Relaxed crystal structures

Hf2CO2 (P-3m1), relaxed in r2SCAN:
{"group": "P-3m1", "cell": {"a": 3.384, "c": 5.879}, "sites": [["Hf", "2d", "1/3", "2/3", 0.2322], ["O", "2d", "1/3", "2/3", 0.63], ["C", "1a", 0, 0, 0]]}
